Relaxed surfaces of CuLiSnBeS4 (I-4)

Miller indices refer to the conventional cell with roughly a = 5.4 Å, c = 10.4 Å. A slab's termination, or an adsorbate's site, needn't be the most stable one. Unless it was free, the lattice is the bulk crystal's, which may come from another functional.

A (101) slab (3 Be, 3 Cu, 3 Li, 12 S and 3 Sn atoms), relaxed in r2SCAN with the first 8 atoms held:
24
Lattice="5.4328 0 0 -2.7164 5.801 0 0 0 28.064" pbc="T T F"
Cu 2.716 3.257 11.94
S 1.291 1.489 12.347
Li 0 5.521 13.14
S -1.529 3.802 13.842
Sn 0 1.985 14.34
S 4.142 0.057 15.049
Be 2.716 4.249 15.541
S 1.529 2.592 16.124
S 1.038 3.98 7.354
Cu 2.568 5.298 7.94
Li 2.616 2.392 8.299
S 1.276 0.588 9.069
Sn 0.073 4.488 9.529
S 4.129 2.596 10.181
Be 0.006 1.017 10.78
S 1.556 5.136 11.323
Cu 2.698 0.694 16.756
S -1.45 4.741 17.125
Li 0.036 3.076 18.03
S 3.999 1.262 18.554
Sn 2.74 5.186 19.217
Be 2.433 1.553 19.82
S 1.455 3.312 19.942
S 1.562 0.077 20.848

A (100) slab (4 Be, 4 Cu, 4 Li, 16 S and 4 Sn atoms), relaxed in r2SCAN:
32
Lattice="5.4328 0 0 0 10.2513 0 0 0 25.0115" pbc="T T F"
S 2.215 1.806 7.099
S 3.735 3.28 7.248
Sn 3.323 10.043 8.223
Li 5.323 7.906 8.616
Be 5.007 2.741 8.766
Cu 3.008 4.71 8.754
S 1.075 3.897 9.556
S 3.841 6.485 9.806
S 1.542 9 9.819
S 4.288 1.314 9.934
Li 2.596 2.565 11.044
Be 2.652 7.766 11.06
Sn 5.345 5.192 11.241
Cu 0.159 10.19 11.194
S 4.057 8.846 12.317
S 1.516 6.547 12.4
S 1.201 1.421 12.611
S 4.092 3.72 12.694
Sn 2.804 0.066 13.771
Cu 2.557 5.065 13.818
Be 0.064 2.64 13.952
Li 0.121 7.69 13.968
S 3.861 6.44 15.078
S 4.308 1.359 15.205
S 1.174 3.875 15.192
S 1.642 9.022 15.455
Be 3.143 7.866 16.245
Cu 5.141 9.836 16.257
Li 2.826 2.781 16.395
Sn 4.826 4.917 16.788
S 4.414 8.406 17.764
S 0.501 6.932 17.913

A (101) slab (6 Be, 6 Cu, 6 Li, 24 S and 6 Sn atoms), relaxed in r2SCAN with the first 20 atoms held:
48
Lattice="6.4055 0 0 -1.7977 9.8401 0 0 0 28.681" pbc="T T F"
Cu 4.102 1.079 11.94
Cu 0 5.999 11.94
S 3.105 3.119 12.347
S -0.997 8.039 12.347
Li 0.899 2.579 13.14
Li 3.203 7.499 13.14
S -0.01 4.693 13.842
S 2.294 9.613 13.842
Sn 4.102 4.078 14.34
Sn 0 8.998 14.34
S 0.599 1.145 15.049
S 2.903 6.065 15.049
Be 5 0.658 15.541
Be 0.899 5.578 15.541
S 4.003 2.436 16.124
S -0.098 7.356 16.124
Cu 1.798 2.158 16.741
Cu 4.102 7.078 16.741
S 0.801 4.198 17.148
S 3.105 9.118 17.148
S 5.448 2.29 7.444
S 1.373 7.122 7.433
Cu 5.979 0.341 8.031
Li -0.718 6.456 8.251
Li 3.314 1.647 8.418
S 2.274 3.662 9.067
S 4.577 8.42 9.15
Sn 0.017 3.029 9.517
Sn 2.18 7.834 9.457
S 5.197 5.016 10.231
S 2.903 0.068 10.25
Be 3.174 4.53 10.713
Be -0.892 9.464 10.751
S -0.1 1.386 11.355
S 2.207 6.295 11.373
Li 4.999 3.644 17.944
Li 0.915 8.519 17.894
S 1.8 0.783 18.611
S 4.02 5.784 18.659
Sn 5.843 0.391 19.084
Sn 1.733 5.044 19.183
Be 2.701 2.091 19.863
S 0.498 7.052 19.903
Be 4.867 7.056 19.945
S 4.705 2.289 19.975
Cu 2.157 8.057 20.729
S 1.733 3.48 20.937
S 4.173 8.637 21.008

A (110) slab (3 Be, 3 Cu, 3 Li, 12 S and 3 Sn atoms), relaxed in r2SCAN with the first 8 atoms held:
24
Lattice="6.4055 0 0 -1.7977 6.148 0 0 0 24.1254" pbc="T T F"
S 0.01 2.301 10.982
Cu 0 0 11.15
Sn 2.304 3.074 11.15
S 2.402 5.492 11.318
S -0.599 5.46 12.997
Be 3.203 0 13.07
S 3.301 2.117 13.144
Li -0.899 3.074 13.07
S 2.344 5.441 6.92
Sn 6.348 0.08 7.401
S 0.069 2.541 7.423
Cu 2.086 3.452 7.763
S 3.515 2.39 9.148
Li 1.476 6.126 9.133
Be -0.882 3.107 9.226
S -0.768 5.219 9.352
S 2.334 5.337 14.783
Sn -0.013 0.045 15.004
S 0.189 2.447 15.131
Cu 2.499 3.042 15.14
Be 5.144 3.191 16.411
Li 1.315 6.123 16.843
S -0.915 5.152 16.948
S 3.519 2.273 16.955

A (112) slab (4 Be, 4 Cu, 4 Li, 16 S and 4 Sn atoms), relaxed in r2SCAN with the first 16 atoms held:
32
Lattice="6.4055 0 0 0 7.6831 0 0 0 24.4593" pbc="T T F"
S 0.801 1.847 10.214
S 4.091 4.01 10.398
S 0.599 5.836 10.483
S 4.003 7.515 10.516
Cu 1.798 0 11.171
Li 5 1.921 11.171
Sn 1.798 3.842 11.171
Be 5 5.762 11.171
S 4.902 5.689 13.288
S 1.787 0.168 13.472
S 4.701 1.994 13.557
S 1.699 3.673 13.59
Sn 5.899 0 14.245
Be 2.696 1.921 14.245
Cu 5.899 3.842 14.245
Li 2.696 5.762 14.245
S 3.432 5.239 7.118
S 3.146 1.596 7.237
S 0.148 7.307 7.171
Be 1.17 1.284 7.555
Li 1.183 5.309 8.011
Sn 4.267 7.278 8.002
Cu 4.371 3.426 8.133
S 0.155 2.913 8.301
S 2.639 1.851 16.34
S 5.789 3.898 16.596
Be 0.383 5.604 16.741
S 2.375 5.681 16.668
S 5.791 7.414 16.684
Cu 3.546 7.541 16.687
Li 0.445 1.858 17.035
Sn 3.544 3.72 17.839
